Relaxed structures from a DFT study of W substituting for Si at the (114)[1-10] symmetric tilt grain boundary in C11b WSi2

They can include metastable forms and reference structures, such as a clean host or a free molecule. Learned potentials proposed many of the starting structures, and made any amorphous part.

A periodic cell (Si95W49), relaxed in r2SCAN with the first 24 atoms held:
144
Lattice="6.8128 -5.9878 0 6.8128 5.9878 0 0 0 24.0096" pbc="T T T"
Si 7.663 -3.423 0.211
Si 5.392 2.565 0.211
Si 9.934 2.565 0.211
W 2.41 -1.005 0.593
W 6.952 -1.005 0.593
W 11.494 -1.005 0.593
Si 2.732 1.498 1.086
Si 7.274 1.498 1.086
Si 11.815 1.498 1.086
Si 4.811 -1.777 1.706
Si 9.353 -1.777 1.706
Si 7.082 4.211 1.706
Si 1.899 0.114 22.129
Si 6.441 0.114 22.129
Si 10.982 0.114 22.129
Si 6.487 -2.533 22.416
Si 4.215 3.455 22.416
Si 8.757 3.455 22.416
W 6.388 -5.093 22.952
W 4.117 0.895 22.952
W 8.659 0.895 22.952
Si 4.546 -1.522 23.356
Si 9.088 -1.522 23.356
Si 6.817 4.466 23.356
W 7.187 -5.238 2.111
W 9.458 0.749 2.111
W 4.917 0.75 2.111
Si 7.091 -2.68 2.594
Si 4.82 3.308 2.594
Si 9.362 3.307 2.593
Si 2.597 -0.094 3.074
Si 7.138 -0.095 3.074
Si 11.681 -0.094 3.074
W 4.846 -3.519 3.567
W 9.388 -3.518 3.568
W 7.116 2.469 3.567
Si 4.853 -0.933 4.099
Si 9.394 -0.933 4.099
Si 7.124 5.056 4.1
Si 7.113 -4.367 4.547
Si 4.843 1.62 4.546
Si 9.384 1.618 4.547
W 2.578 -1.8 5.053
W 7.119 -1.8 5.057
W 4.847 4.189 5.056
Si 2.567 0.766 5.559
Si 7.107 0.764 5.559
Si 11.649 0.764 5.561
Si 4.837 -2.648 6.039
Si 9.379 -2.648 6.037
Si 7.109 3.339 6.037
W 0.296 -0.071 6.525
W 4.833 -0.074 6.525
W 9.37 -0.077 6.53
Si 7.098 -3.491 7.055
Si 4.828 2.507 7.055
Si 9.371 2.497 7.053
Si 2.556 -0.916 7.524
Si 7.09 -0.921 7.536
Si 11.639 -0.908 7.534
W 2.548 1.646 8.03
W 7.09 1.637 8.02
W 11.638 1.633 8.021
Si 4.813 -1.757 8.521
Si 9.355 -1.766 8.515
Si 7.088 4.238 8.511
Si 7.096 -5.208 8.98
Si 4.826 0.793 8.963
Si 9.366 0.774 8.974
W 7.047 -2.649 9.501
W 9.334 3.346 9.471
W 4.798 3.377 9.473
Si 2.564 -0.098 10.047
Si 7.071 -0.125 10.083
Si 11.644 -0.119 10.137
Si 4.797 -3.457 10.398
Si 9.363 -3.436 10.438
Si 7.083 2.552 10.402
W 4.795 -0.837 10.936
W 7.185 5.11 10.945
W 9.371 -0.891 10.964
Si 4.596 1.605 11.332
Si 9.05 1.554 11.337
Si 6.769 -4.454 11.374
Si 3.676 -2.607 12.244
Si 6.018 3.439 12.301
W 8.076 -2.665 12.454
W 2.346 0.857 12.514
W 6.743 1.016 12.561
W 11.151 0.962 12.612
Si 6.199 -1.397 12.995
Si 1.821 -1.56 13.097
Si 10.873 -1.575 13.056
Si 6.476 -4.238 13.681
Si 4.382 1.755 13.712
Si 8.859 1.758 13.73
W 4.159 -0.783 14.147
W 6.476 5.228 14.145
W 8.825 -0.733 14.177
Si 8.938 -3.378 14.648
Si 4.287 -3.328 14.601
Si 6.585 2.666 14.613
Si 1.942 0.07 15.064
Si 6.531 0.087 15.068
Si 11.079 0.08 15.09
W 6.545 -2.473 15.531
W 4.286 3.49 15.598
W 8.801 3.514 15.598
Si 6.519 -5.056 16.101
Si 4.249 0.906 16.117
Si 8.794 0.935 16.123
Si 4.266 -1.641 16.569
Si 8.808 -1.625 16.565
Si 6.538 4.364 16.569
W 8.781 -4.193 17.052
W 6.511 1.789 17.072
W 11.062 1.798 17.071
Si 1.972 -0.768 17.572
Si 6.51 -0.774 17.565
Si 11.059 -0.768 17.581
Si 6.517 -3.334 18.032
Si 4.242 2.642 18.056
Si 8.78 2.645 18.055
W 4.232 0.072 18.538
W 8.776 0.069 18.543
W 13.319 0.077 18.541
Si 4.228 -2.502 19.07
Si 8.77 -2.503 19.069
Si 6.499 3.488 19.07
Si 1.958 0.911 19.553
Si 6.5 0.913 19.55
Si 11.043 0.915 19.551
W 1.948 -1.635 20.037
W 6.491 -1.636 20.029
W 11.03 -1.637 20.035
Si 6.501 -4.226 20.522
Si 4.231 1.758 20.526
Si 8.772 1.758 20.527
Si 4.196 -0.772 20.985
Si 8.737 -0.771 20.986
Si 6.467 5.218 20.984
W 4.247 -3.349 21.5
W 8.789 -3.35 21.499
W 6.516 2.637 21.501

A periodic cell (Si95W49), relaxed in r2SCAN with the first 24 atoms held:
144
Lattice="6.8128 -5.9878 0 6.8128 5.9878 0 0 0 24.0096" pbc="T T T"
Si 7.663 -3.423 0.211
Si 5.392 2.565 0.211
Si 9.934 2.565 0.211
W 2.41 -1.005 0.593
W 6.952 -1.005 0.593
W 11.494 -1.005 0.593
Si 2.732 1.498 1.086
Si 7.274 1.498 1.086
Si 11.815 1.498 1.086
Si 4.811 -1.777 1.706
Si 9.353 -1.777 1.706
Si 7.082 4.211 1.706
Si 1.899 0.114 22.129
Si 6.441 0.114 22.129
Si 10.982 0.114 22.129
Si 6.487 -2.533 22.416
Si 4.215 3.455 22.416
Si 8.757 3.455 22.416
W 6.388 -5.093 22.952
W 4.117 0.895 22.952
W 8.659 0.895 22.952
Si 4.546 -1.522 23.356
Si 9.088 -1.522 23.356
Si 6.817 4.466 23.356
W 7.183 -5.235 2.114
W 4.912 0.752 2.114
W 9.454 0.752 2.114
Si 7.087 -2.676 2.594
Si 4.816 3.312 2.593
Si 9.357 3.311 2.592
Si 2.591 -0.088 3.073
Si 7.134 -0.09 3.073
Si 11.676 -0.09 3.072
W 4.839 -3.512 3.571
W 9.38 -3.511 3.572
W 7.111 2.475 3.57
Si 4.844 -0.925 4.096
Si 9.386 -0.925 4.1
Si 7.115 5.064 4.099
Si 7.105 -4.358 4.548
Si 4.834 1.628 4.544
Si 9.376 1.627 4.545
W 2.569 -1.79 5.06
W 7.107 -1.787 5.065
W 4.838 4.198 5.055
Si 2.553 0.78 5.562
Si 7.097 0.778 5.559
Si 11.64 0.77 5.557
Si 4.825 -2.637 6.034
Si 9.367 -2.635 6.039
Si 7.096 3.353 6.036
W 0.281 -0.059 6.528
W 4.819 -0.063 6.526
W 9.362 -0.062 6.536
Si 9.357 2.502 7.045
Si 7.075 -3.471 7.064
Si 4.814 2.521 7.053
Si 2.533 -0.899 7.521
Si 7.087 -0.898 7.535
Si 11.621 -0.899 7.535
W 2.512 1.663 8.03
W 7.093 1.656 8.017
W 11.623 1.652 8.027
Si 4.782 -1.732 8.504
Si 9.335 -1.749 8.531
Si 7.056 4.253 8.518
Si 7.065 -5.19 8.977
Si 4.804 0.825 8.951
Si 9.358 0.783 8.97
W 7.038 -2.58 9.546
W 4.776 3.379 9.455
W 9.326 3.355 9.508
Si 2.48 -0.06 10.054
Si 7.04 -0.085 10.1
Si 11.635 -0.105 10.132
Si 4.8 -3.493 10.38
Si 7.047 2.565 10.399
Si 9.328 -3.408 10.462
W 4.738 -0.797 10.877
W 7.104 5.133 10.945
W 9.405 -0.876 10.986
Si 9.004 1.488 11.341
Si 4.567 1.627 11.339
Si 6.967 -4.398 11.373
Si 3.355 -2.544 12.013
Si 8.247 -2.499 12.425
Si 6.11 3.373 12.366
W 6.739 0.947 12.542
W 2.312 0.972 12.543
W 5.794 -2.461 12.607
W 11.207 0.991 12.597
Si 10.964 -1.537 13.03
Si 1.786 -1.446 13.159
Si 4.39 1.72 13.723
Si 8.87 1.758 13.718
Si 6.793 -4.372 13.777
W 4.235 -0.773 14.1
W 8.855 -0.731 14.147
W 6.434 5.189 14.166
Si 4.288 -3.314 14.607
Si 8.917 -3.325 14.613
Si 6.59 2.602 14.641
Si 6.543 -0.016 14.983
Si 2.006 0.07 15.106
Si 11.047 0.073 15.101
W 6.576 -2.527 15.587
W 4.29 3.482 15.593
W 8.808 3.511 15.581
Si 6.512 -5.085 16.135
Si 4.29 0.901 16.105
Si 8.79 0.91 16.118
Si 4.274 -1.642 16.562
Si 8.81 -1.642 16.558
Si 6.531 4.343 16.584
W 8.801 -4.215 17.072
W 6.531 1.771 17.068
W 11.06 1.791 17.061
Si 6.532 -0.784 17.55
Si 1.98 -0.782 17.582
Si 11.06 -0.781 17.576
Si 6.52 -3.347 18.039
Si 4.249 2.633 18.05
Si 8.788 2.633 18.054
W 4.248 0.061 18.536
W 8.787 0.063 18.545
W 13.323 0.063 18.55
Si 4.237 -2.507 19.067
Si 8.777 -2.508 19.067
Si 6.504 3.474 19.072
Si 1.966 0.907 19.55
Si 6.508 0.902 19.549
Si 11.047 0.907 19.552
W 1.954 -1.642 20.035
W 6.495 -1.644 20.033
W 11.038 -1.643 20.037
Si 6.506 -4.232 20.524
Si 4.236 1.753 20.524
Si 8.776 1.753 20.526
Si 4.2 -0.776 20.984
Si 8.74 -0.776 20.985
Si 6.469 5.212 20.987
W 4.249 -3.352 21.5
W 8.792 -3.354 21.501
W 6.52 2.634 21.502

A periodic cell (Si95W49), relaxed in r2SCAN with the first 24 atoms held:
144
Lattice="6.8128 -5.9878 0 6.8128 5.9878 0 0 0 24.0096" pbc="T T T"
Si 7.663 -3.423 0.211
Si 5.392 2.565 0.211
Si 9.934 2.565 0.211
W 2.41 -1.005 0.593
W 6.952 -1.005 0.593
W 11.494 -1.005 0.593
Si 2.732 1.498 1.086
Si 7.274 1.498 1.086
Si 11.815 1.498 1.086
Si 4.811 -1.777 1.706
Si 9.353 -1.777 1.706
Si 7.082 4.211 1.706
Si 1.899 0.114 22.129
Si 6.441 0.114 22.129
Si 10.982 0.114 22.129
Si 6.487 -2.533 22.416
Si 4.215 3.455 22.416
Si 8.757 3.455 22.416
W 6.388 -5.093 22.952
W 4.117 0.895 22.952
W 8.659 0.895 22.952
Si 4.546 -1.522 23.356
Si 9.088 -1.522 23.356
Si 6.817 4.466 23.356
W 7.213 -5.238 2.107
W 9.483 0.749 2.107
W 4.942 0.75 2.108
Si 7.11 -2.681 2.588
Si 4.841 3.308 2.591
Si 9.382 3.306 2.589
Si 2.627 -0.098 3.068
Si 7.169 -0.097 3.069
Si 11.711 -0.098 3.068
W 4.878 -3.523 3.559
W 9.422 -3.523 3.559
W 7.15 2.466 3.562
Si 4.895 -0.936 4.093
Si 9.438 -0.935 4.094
Si 7.167 5.054 4.096
Si 7.157 -4.372 4.538
Si 4.886 1.616 4.541
Si 9.428 1.614 4.54
W 2.627 -1.806 5.049
W 7.171 -1.803 5.044
W 4.901 4.184 5.052
Si 2.625 0.757 5.547
Si 11.707 0.759 5.549
Si 7.167 0.757 5.556
Si 4.898 -2.657 6.028
Si 9.444 -2.653 6.025
Si 7.169 3.33 6.032
W 0.358 -0.079 6.519
W 4.896 -0.08 6.519
W 9.444 -0.081 6.52
Si 7.168 -3.502 7.027
Si 4.906 2.493 7.044
Si 9.442 2.482 7.039
Si 2.624 -0.933 7.517
Si 7.177 -0.924 7.526
Si 11.718 -0.911 7.54
W 2.643 1.622 8.001
W 7.171 1.626 8.021
W 11.717 1.632 7.997
Si 4.902 -1.76 8.493
Si 9.44 -1.767 8.5
Si 7.143 4.224 8.496
Si 7.21 -5.196 8.995
Si 9.476 0.749 8.972
Si 4.922 0.768 8.966
W 7.169 -2.643 9.435
W 9.397 3.322 9.469
W 4.871 3.351 9.474
Si 2.669 -0.115 10.056
Si 7.197 -0.142 10.127
Si 11.779 -0.089 10.218
Si 4.794 -3.422 10.332
Si 9.39 -3.491 10.383
Si 7.138 2.523 10.398
W 9.545 -0.927 10.946
W 7.314 5.069 10.922
W 4.949 -0.899 10.958
Si 4.576 1.544 11.307
Si 9.017 1.473 11.342
W 6.658 -4.392 11.516
Si 3.657 -2.597 12.229
Si 8.296 -2.6 12.239
Si 6.001 3.446 12.215
W 2.205 0.929 12.525
W 6.601 1.023 12.644
W 11.003 0.979 12.721
Si 1.807 -1.533 13.114
Si 6.356 -1.514 13.101
Si 10.898 -1.525 13.112
Si 4.295 1.785 13.684
Si 8.751 1.758 13.725
Si 6.37 -4.197 13.843
W 4.152 -0.751 14.124
W 8.663 -0.786 14.118
W 6.409 5.252 14.101
Si 4.168 -3.312 14.645
Si 8.777 -3.333 14.612
Si 6.495 2.685 14.619
Si 1.913 0.095 15.074
Si 6.454 0.093 15.098
Si 10.983 0.087 15.122
W 6.46 -2.475 15.608
W 4.194 3.512 15.58
W 8.724 3.524 15.602
Si 6.457 -5.062 16.142
Si 4.185 0.933 16.11
Si 8.717 0.932 16.117
Si 4.187 -1.621 16.575
Si 8.732 -1.625 16.562
Si 6.462 4.368 16.565
W 8.727 -4.19 17.073
W 6.455 1.802 17.08
W 10.988 1.794 17.096
Si 1.916 -0.762 17.578
Si 6.458 -0.761 17.585
Si 10.997 -0.77 17.586
Si 6.456 -3.338 18.067
Si 4.191 2.648 18.058
Si 8.727 2.65 18.063
W 4.188 0.078 18.544
W 8.73 0.073 18.544
W 13.27 0.076 18.55
Si 4.186 -2.495 19.078
Si 8.731 -2.497 19.073
Si 6.459 3.493 19.074
Si 1.922 0.916 19.556
Si 6.464 0.918 19.555
Si 11.004 0.916 19.562
W 1.916 -1.632 20.041
W 6.459 -1.633 20.04
W 11.001 -1.634 20.04
Si 6.476 -4.226 20.53
Si 4.205 1.761 20.527
Si 8.746 1.761 20.529
Si 4.173 -0.769 20.988
Si 8.715 -0.77 20.988
Si 6.445 5.217 20.99
W 4.229 -3.349 21.509
W 8.772 -3.349 21.506
W 6.5 2.639 21.506

A periodic cell (Si95W49), relaxed in r2SCAN with the first 24 atoms held:
144
Lattice="6.8128 -5.9878 0 6.8128 5.9878 0 0 0 24.0096" pbc="T T T"
Si 7.663 -3.423 0.211
Si 5.392 2.565 0.211
Si 9.934 2.565 0.211
W 2.41 -1.005 0.593
W 6.952 -1.005 0.593
W 11.494 -1.005 0.593
Si 2.732 1.498 1.086
Si 7.274 1.498 1.086
Si 11.815 1.498 1.086
Si 4.811 -1.777 1.706
Si 9.353 -1.777 1.706
Si 7.082 4.211 1.706
Si 1.899 0.114 22.129
Si 6.441 0.114 22.129
Si 10.982 0.114 22.129
Si 6.487 -2.533 22.416
Si 4.215 3.455 22.416
Si 8.757 3.455 22.416
W 6.388 -5.093 22.952
W 4.117 0.895 22.952
W 8.659 0.895 22.952
Si 4.546 -1.522 23.356
Si 9.088 -1.522 23.356
Si 6.817 4.466 23.356
W 7.205 -5.239 2.109
W 4.935 0.748 2.111
W 9.477 0.749 2.111
Si 7.105 -2.682 2.59
Si 4.835 3.306 2.591
Si 9.377 3.305 2.591
Si 2.619 -0.1 3.069
Si 7.161 -0.099 3.071
Si 11.703 -0.099 3.071
W 4.87 -3.523 3.565
W 9.412 -3.524 3.563
W 7.141 2.464 3.565
Si 4.884 -0.939 4.096
Si 9.426 -0.937 4.097
Si 7.155 5.049 4.094
Si 7.145 -4.375 4.54
Si 4.875 1.613 4.543
Si 9.416 1.613 4.545
W 2.614 -1.808 5.051
W 7.155 -1.806 5.051
W 4.886 4.181 5.05
Si 2.609 0.755 5.546
Si 7.149 0.757 5.558
Si 11.691 0.756 5.555
Si 4.878 -2.658 6.034
Si 9.424 -2.655 6.03
Si 7.152 3.33 6.034
W 0.341 -0.086 6.517
W 4.88 -0.086 6.525
W 9.423 -0.082 6.525
Si 7.152 -3.499 7.038
Si 4.883 2.493 7.047
Si 9.423 2.489 7.055
Si 2.608 -0.931 7.519
Si 7.15 -0.926 7.524
Si 11.693 -0.921 7.528
W 2.611 1.621 7.994
W 7.151 1.624 8.022
W 11.693 1.625 8.019
Si 4.872 -1.77 8.518
Si 9.415 -1.769 8.513
Si 7.143 4.218 8.514
Si 7.168 -5.227 8.942
Si 4.889 0.767 8.963
Si 9.43 0.763 8.976
W 7.133 -2.654 9.46
W 9.397 3.336 9.487
W 4.868 3.352 9.466
Si 2.619 -0.126 10.045
Si 7.149 -0.134 10.08
Si 11.691 -0.126 10.102
Si 9.453 -3.489 10.378
Si 4.879 -3.447 10.404
Si 7.149 2.534 10.411
W 4.92 -0.881 10.964
W 9.449 -0.897 10.962
W 7.204 5.102 10.959
Si 6.883 -4.437 11.262
Si 4.672 1.586 11.324
Si 9.128 1.531 11.362
Si 8.281 -2.658 12.225
Si 3.711 -2.601 12.251
Si 6.049 3.396 12.307
W 2.47 0.914 12.415
W 6.8 0.96 12.556
W 11.307 0.964 12.607
Si 6.335 -1.577 13.1
Si 1.799 -1.513 13.064
Si 10.889 -1.532 13.065
W 6.929 -4.285 13.645
Si 4.374 1.78 13.706
Si 8.874 1.773 13.73
W 4.134 -0.757 14.11
W 8.709 -0.743 14.134
W 6.336 5.153 14.179
Si 4.366 -3.349 14.573
Si 8.939 -3.256 14.623
Si 6.567 2.633 14.62
Si 1.883 0.121 15.004
Si 6.47 0.075 15.075
Si 10.989 0.095 15.096
W 6.482 -2.457 15.607
W 4.239 3.499 15.601
W 8.767 3.528 15.573
Si 6.421 -5.049 16.125
Si 4.194 0.922 16.11
Si 8.744 0.932 16.117
Si 4.196 -1.629 16.564
Si 8.752 -1.612 16.574
Si 6.505 4.359 16.589
W 8.741 -4.181 17.072
W 6.474 1.798 17.071
W 10.996 1.803 17.076
Si 1.93 -0.753 17.562
Si 6.472 -0.761 17.578
Si 11.017 -0.768 17.586
Si 6.475 -3.333 18.064
Si 4.201 2.646 18.061
Si 8.738 2.656 18.054
W 4.2 0.078 18.537
W 8.743 0.08 18.546
W 13.285 0.081 18.547
Si 4.197 -2.492 19.072
Si 8.74 -2.496 19.071
Si 6.469 3.49 19.074
Si 1.933 0.921 19.55
Si 6.473 0.916 19.554
Si 11.013 0.92 19.555
W 1.924 -1.629 20.036
W 6.466 -1.631 20.043
W 11.01 -1.632 20.039
Si 6.483 -4.224 20.529
Si 4.212 1.761 20.527
Si 8.754 1.764 20.527
Si 4.179 -0.768 20.986
Si 8.723 -0.769 20.988
Si 6.451 5.22 20.988
W 4.233 -3.348 21.506
W 8.777 -3.348 21.505
W 6.505 2.639 21.505

A periodic cell (Si95W49), relaxed in r2SCAN with the first 24 atoms held:
144
Lattice="6.8128 -5.9878 0 6.8128 5.9878 0 0 0 24.0096" pbc="T T T"
Si 7.663 -3.423 0.211
Si 5.392 2.565 0.211
Si 9.934 2.565 0.211
W 2.41 -1.005 0.593
W 6.952 -1.005 0.593
W 11.494 -1.005 0.593
Si 2.732 1.498 1.086
Si 7.274 1.498 1.086
Si 11.815 1.498 1.086
Si 4.811 -1.777 1.706
Si 9.353 -1.777 1.706
Si 7.082 4.211 1.706
Si 1.899 0.114 22.129
Si 6.441 0.114 22.129
Si 10.982 0.114 22.129
Si 6.487 -2.533 22.416
Si 4.215 3.455 22.416
Si 8.757 3.455 22.416
W 6.388 -5.093 22.952
W 4.117 0.895 22.952
W 8.659 0.895 22.952
Si 4.546 -1.522 23.356
Si 9.088 -1.522 23.356
Si 6.817 4.466 23.356
W 7.207 -5.241 2.113
W 4.936 0.747 2.111
W 9.48 0.748 2.11
Si 7.107 -2.683 2.591
Si 4.835 3.303 2.589
Si 9.379 3.303 2.59
Si 2.622 -0.103 3.069
Si 7.164 -0.101 3.069
Si 11.705 -0.102 3.07
W 4.873 -3.527 3.565
W 9.415 -3.528 3.565
W 7.144 2.461 3.565
Si 4.887 -0.942 4.096
Si 9.432 -0.943 4.092
Si 7.158 5.045 4.094
Si 7.149 -4.38 4.542
Si 4.878 1.608 4.541
Si 9.42 1.609 4.541
W 2.62 -1.814 5.056
W 7.161 -1.811 5.053
W 4.89 4.173 5.054
Si 7.157 0.746 5.548
Si 2.614 0.748 5.555
Si 11.698 0.747 5.554
Si 4.888 -2.667 6.031
Si 9.428 -2.667 6.029
Si 7.158 3.326 6.028
W 0.347 -0.093 6.519
W 4.885 -0.091 6.526
W 9.432 -0.094 6.515
Si 7.164 -3.511 7.041
Si 4.881 2.478 7.048
Si 9.435 2.486 7.048
Si 2.613 -0.935 7.535
Si 7.147 -0.935 7.545
Si 11.703 -0.938 7.533
W 2.617 1.613 8.025
W 7.175 1.6 8.034
W 11.709 1.609 8.024
Si 4.869 -1.776 8.514
Si 9.398 -1.79 8.505
Si 7.141 4.206 8.506
Si 9.5 0.767 8.938
Si 7.188 -5.257 8.961
Si 4.931 0.746 8.979
W 7.098 -2.678 9.474
W 4.832 3.332 9.464
W 9.4 3.345 9.486
Si 2.668 -0.123 10.124
Si 11.777 -0.117 10.135
W 7.36 -0.065 10.208
Si 4.845 -3.481 10.415
Si 9.386 -3.494 10.412
Si 7.12 2.544 10.422
W 7.277 5.056 10.937
W 9.602 -0.984 10.97
W 5.011 -0.92 10.97
Si 6.773 -4.519 11.344
Si 4.5 1.493 11.344
Si 9.038 1.478 11.358
Si 3.692 -2.57 12.23
Si 8.237 -2.562 12.237
Si 5.963 3.446 12.244
W 2.066 1.01 12.627
W 11.124 1 12.631
W 6.56 1.021 12.66
Si 1.825 -1.5 13.107
Si 6.38 -1.497 13.126
Si 10.914 -1.514 13.154
Si 6.505 -4.191 13.702
Si 4.23 1.793 13.709
Si 8.774 1.79 13.71
W 4.162 -0.739 14.115
W 8.699 -0.742 14.128
W 6.431 5.259 14.121
Si 4.225 -3.3 14.62
Si 8.768 -3.302 14.623
Si 6.502 2.696 14.63
Si 1.926 0.107 15.094
Si 6.464 0.109 15.111
Si 11.013 0.111 15.102
W 6.471 -2.458 15.595
W 4.203 3.529 15.594
W 8.745 3.532 15.585
Si 6.467 -5.038 16.112
Si 4.195 0.949 16.115
Si 8.735 0.95 16.116
Si 4.2 -1.607 16.56
Si 8.743 -1.605 16.563
Si 6.472 4.384 16.563
W 8.736 -4.177 17.079
W 6.463 1.811 17.085
W 11.004 1.811 17.08
Si 1.926 -0.752 17.576
Si 6.467 -0.754 17.581
Si 11.008 -0.753 17.58
Si 6.467 -3.327 18.057
Si 4.195 2.659 18.061
Si 8.738 2.661 18.057
W 4.194 0.086 18.543
W 8.738 0.086 18.544
W 13.279 0.086 18.543
Si 4.195 -2.487 19.072
Si 8.737 -2.487 19.072
Si 6.466 3.502 19.073
Si 1.927 0.925 19.554
Si 6.47 0.925 19.555
Si 11.012 0.925 19.554
W 1.922 -1.626 20.039
W 6.464 -1.627 20.04
W 11.006 -1.627 20.04
Si 6.48 -4.221 20.526
Si 4.209 1.766 20.527
Si 8.751 1.767 20.527
Si 4.178 -0.766 20.986
Si 8.72 -0.765 20.986
Si 6.449 5.222 20.986
W 4.232 -3.346 21.506
W 8.774 -3.346 21.507
W 6.503 2.642 21.508

A periodic cell (Si95W49), relaxed in r2SCAN with the first 24 atoms held:
144
Lattice="6.8128 -5.9878 0 6.8128 5.9878 0 0 0 24.0096" pbc="T T T"
Si 7.663 -3.423 0.211
Si 5.392 2.565 0.211
Si 9.934 2.565 0.211
W 2.41 -1.005 0.593
W 6.952 -1.005 0.593
W 11.494 -1.005 0.593
Si 2.732 1.498 1.086
Si 7.274 1.498 1.086
Si 11.815 1.498 1.086
Si 4.811 -1.777 1.706
Si 9.353 -1.777 1.706
Si 7.082 4.211 1.706
Si 1.899 0.114 22.129
Si 6.441 0.114 22.129
Si 10.982 0.114 22.129
Si 6.487 -2.533 22.416
Si 4.215 3.455 22.416
Si 8.757 3.455 22.416
W 6.388 -5.093 22.952
W 4.117 0.895 22.952
W 8.659 0.895 22.952
Si 4.546 -1.522 23.356
Si 9.088 -1.522 23.356
Si 6.817 4.466 23.356
W 7.208 -5.243 2.107
W 4.938 0.746 2.107
W 9.481 0.747 2.111
Si 7.106 -2.686 2.583
Si 4.839 3.302 2.587
Si 9.379 3.301 2.586
Si 2.624 -0.108 3.059
Si 7.167 -0.102 3.064
Si 11.708 -0.104 3.066
W 4.875 -3.53 3.562
W 9.417 -3.529 3.553
W 7.148 2.46 3.563
Si 4.889 -0.943 4.087
Si 9.435 -0.942 4.09
Si 7.164 5.044 4.091
Si 7.15 -4.381 4.529
Si 4.883 1.608 4.533
Si 9.424 1.602 4.539
W 2.623 -1.821 5.046
W 7.164 -1.81 5.041
W 4.9 4.179 5.051
Si 2.619 0.731 5.518
Si 11.703 0.746 5.553
Si 7.162 0.75 5.551
Si 4.89 -2.669 6.02
Si 9.436 -2.667 6.009
Si 7.166 3.321 6.028
W 0.354 -0.094 6.522
W 4.89 -0.097 6.51
W 9.435 -0.103 6.526
Si 7.157 -3.513 7.002
Si 4.9 2.479 7.031
Si 9.436 2.47 7.044
Si 2.613 -0.947 7.519
Si 7.16 -0.924 7.51
Si 11.709 -0.941 7.533
W 2.648 1.596 7.928
W 7.179 1.615 8.02
W 11.719 1.607 8.02
Si 4.841 -1.786 8.484
Si 9.421 -1.805 8.514
Si 7.145 4.202 8.509
Si 7.208 -5.233 8.968
Si 9.467 0.734 8.97
Si 4.932 0.754 8.96
W 7.056 -2.643 9.421
W 4.836 3.307 9.469
W 9.384 3.316 9.474
Si 7.227 -0.104 10.124
Si 11.758 -0.138 10.135
Si 2.762 -0.224 10.173
W 9.141 -3.656 10.426
Si 4.83 -3.492 10.412
Si 7.119 2.522 10.416
W 5.049 -0.961 10.935
W 9.561 -0.961 10.933
W 7.282 5.068 10.943
Si 4.487 1.455 11.307
Si 9.042 1.466 11.343
Si 6.717 -4.53 11.405
Si 3.683 -2.551 12.223
Si 5.971 3.458 12.236
Si 8.311 -2.516 12.406
W 6.561 1.043 12.648
W 11.125 1.02 12.649
W 2.02 1.015 12.72
Si 1.807 -1.504 13.123
Si 6.368 -1.483 13.122
Si 10.915 -1.485 13.128
Si 6.502 -4.186 13.741
Si 4.248 1.787 13.724
Si 8.765 1.798 13.707
W 4.145 -0.737 14.12
W 8.701 -0.728 14.139
W 6.421 5.263 14.138
Si 4.215 -3.293 14.627
Si 6.487 2.7 14.63
Si 8.762 -3.312 14.687
Si 1.909 0.097 15.134
Si 6.46 0.113 15.105
Si 11.003 0.113 15.112
W 6.461 -2.448 15.606
W 4.194 3.535 15.603
W 8.736 3.531 15.596
Si 6.456 -5.036 16.133
Si 4.189 0.954 16.123
Si 8.73 0.961 16.124
Si 4.191 -1.603 16.57
Si 8.735 -1.599 16.581
Si 6.464 4.386 16.572
W 8.729 -4.178 17.105
W 6.457 1.814 17.089
W 11 1.816 17.087
Si 1.919 -0.754 17.591
Si 6.46 -0.748 17.587
Si 11.004 -0.75 17.587
Si 6.459 -3.325 18.07
Si 4.193 2.663 18.068
Si 8.732 2.662 18.065
W 4.19 0.088 18.55
W 8.732 0.089 18.551
W 13.274 0.087 18.553
Si 4.191 -2.484 19.078
Si 8.733 -2.484 19.083
Si 6.462 3.503 19.079
Si 1.924 0.925 19.566
Si 6.465 0.927 19.561
Si 11.008 0.927 19.56
W 1.919 -1.626 20.044
W 6.461 -1.625 20.044
W 11.003 -1.625 20.044
Si 6.477 -4.221 20.532
Si 4.207 1.768 20.531
Si 8.748 1.767 20.531
Si 4.176 -0.765 20.99
Si 8.717 -0.764 20.99
Si 6.446 5.223 20.991
W 4.23 -3.345 21.509
W 8.772 -3.346 21.512
W 6.501 2.642 21.511
